Relaxed crystal structures

Ga2S3 (Cc), relaxed in r2SCANh:
{"group": "Cc", "cell": {"a": 11.242, "b": 6.454, "c": 7.05, "beta": 121.1}, "sites": [["Ga", "4a", 0, 0.0662, 0], ["Ga", "4a", 0.1591, 0.4022, 0.4899], ["S", "4a", 0.0311, 0.4122, 0.1074], ["S", "4a", 0.2018, 0.0895, 0.6338], ["S", "4a", 0.3633, 0.4141, 0.1173]]}
